Relaxed crystal structures

La2CuInSe5 (Pnma), relaxed in HSE06:
{"group": "Pnma", "cell": {"a": 12.116, "b": 4.121, "c": 17.612}, "sites": [["La", "4c", 0.0221, 0.25, 0.1796], ["La", "4c", 0.3636, 0.25, 0.0928], ["Cu", "4c", 0.4204, 0.25, 0.4969], ["In", "4c", 0.3064, 0.25, 0.8611], ["Se", "4c", 0.0137, 0.25, 0.6934], ["Se", "4c", 0.1004, 0.25, 0.9222], ["Se", "4c", 0.1103, 0.25, 0.4624], ["Se", "4c", 0.2584, 0.25, 0.2717], ["Se", "4c", 0.318, 0.25, 0.6141]]}

In4GeSe4 (Pa-3), relaxed in HSE06:
{"group": "Pa-3", "cell": {"a": 12.715}, "sites": [["In", "8c", 0.2203, 0.2203, 0.2203], ["In", "24d", 0.0422, 0.5602, 0.721], ["Ge", "8c", 0.1005, 0.1005, 0.1005], ["Se", "8c", 0.4231, 0.4231, 0.4231], ["Se", "24d", 0.0778, 0.7438, 0.1653]]}

Mg2In2S5 (P-3m1), relaxed in HSE06:
{"group": "P-3m1", "cell": {"a": 3.859, "c": 16.426}, "sites": [["Mg", "2d", "1/3", "2/3", 0.0905], ["In", "2d", "1/3", "2/3", 0.687], ["S", "1a", 0, 0, 0], ["S", "2d", "1/3", "2/3", 0.3823], ["S", "2d", "1/3", "2/3", 0.8316]]}

CuIn3Se5 (P1), relaxed in HSE06:
{"group": "P1", "cell": {"a": 5.818, "b": 7.151, "c": 7.154, "alpha": 80.44, "beta": 66.13, "gamma": 66.21}, "sites": [["Cu", "1a", 0, 0, 0], ["In", "1a", 0.4283, 0.3698, 0.8027], ["In", "1a", 0.653, 0.5838, 0.1984], ["In", "1a", 0.8362, 0.8006, 0.5847], ["Se", "1a", 0.0868, 0.2621, 0.1139], ["Se", "1a", 0.2761, 0.4672, 0.4874], ["Se", "1a", 0.4575, 0.7012, 0.9011], ["Se", "1a", 0.6575, 0.9125, 0.2924], ["Se", "1a", 0.9092, 0.0938, 0.6867]]}

CuIn3Se5 (C2221), relaxed in HSE06:
{"group": "C222_1", "cell": {"a": 5.835, "b": 29.065, "c": 5.838}, "sites": [["Cu", "4b", 0, 0.0521, 0.25], ["In", "4b", 0, 0.2504, 0.25], ["In", "4b", 0, 0.4508, 0.25], ["In", "4b", 0, 0.8584, 0.25], ["Se", "4a", 0.2237, 0, 0], ["Se", "8c", 0.2649, 0.1012, 0.4701], ["Se", "8c", 0.2655, 0.1954, 0.0178]]}

In4SnS4 (Pa-3), relaxed in HSE06:
{"group": "Pa-3", "cell": {"a": 12.582}, "sites": [["In", "8c", 0.2275, 0.2275, 0.2275], ["In", "24d", 0.0302, 0.5683, 0.7286], ["Sn", "8c", 0.0997, 0.0997, 0.0997], ["S", "8c", 0.4212, 0.4212, 0.4212], ["S", "24d", 0.0793, 0.7461, 0.17]]}

Mg2In2Se4S (P-3m1), relaxed in HSE06:
{"group": "P-3m1", "cell": {"a": 3.996, "c": 17.073}, "sites": [["Mg", "2d", "1/3", "2/3", 0.0859], ["In", "2d", "1/3", "2/3", 0.689], ["Se", "2d", "1/3", "2/3", 0.3843], ["Se", "2d", "1/3", "2/3", 0.8351], ["S", "1a", 0, 0, 0]]}

Mg2In2Se2S3 (P-3m1), relaxed in HSE06:
{"group": "P-3m1", "cell": {"a": 3.931, "c": 16.779}, "sites": [["Mg", "2d", "1/3", "2/3", 0.088], ["In", "2d", "1/3", "2/3", 0.6958], ["Se", "2d", "1/3", "2/3", 0.3808], ["S", "2d", "1/3", "2/3", 0.8374], ["S", "1a", 0, 0, 0]]}
